Relaxed crystal structures

PaC (Fm-3m), no spin, relaxed in r2SCAN:
{"group": "Fm-3m", "cell": {"a": 5.086}, "sites": [["Pa", "4a", 0, 0, 0], ["C", "4b", 0.5, 0.5, 0.5]]}

Hf3Al4C6 (R-3m), relaxed in PBEsol:
{"group": "R-3m", "cell": {"a": 3.301, "c": 48.654}, "sites": [["Hf", "3a", 0, 0, 0], ["Hf", "6c", 0, 0, 0.3876], ["Al", "6c", 0, 0, 0.1476], ["Al", "6c", 0, 0, 0.2324], ["C", "6c", 0, 0, 0.0823], ["C", "6c", 0, 0, 0.1925], ["C", "6c", 0, 0, 0.306]]}

LaB2C (R-3m), no spin, relaxed in r2SCAN:
{"group": "R-3m", "cell": {"a": 6.715, "c": 11.952}, "sites": [["La", "3a", 0, 0, 0], ["La", "6c", 0, 0, 0.3099], ["B", "18g", 0.2778, 0, 0.5], ["C", "9d", 0.5, 0, 0.5]]}
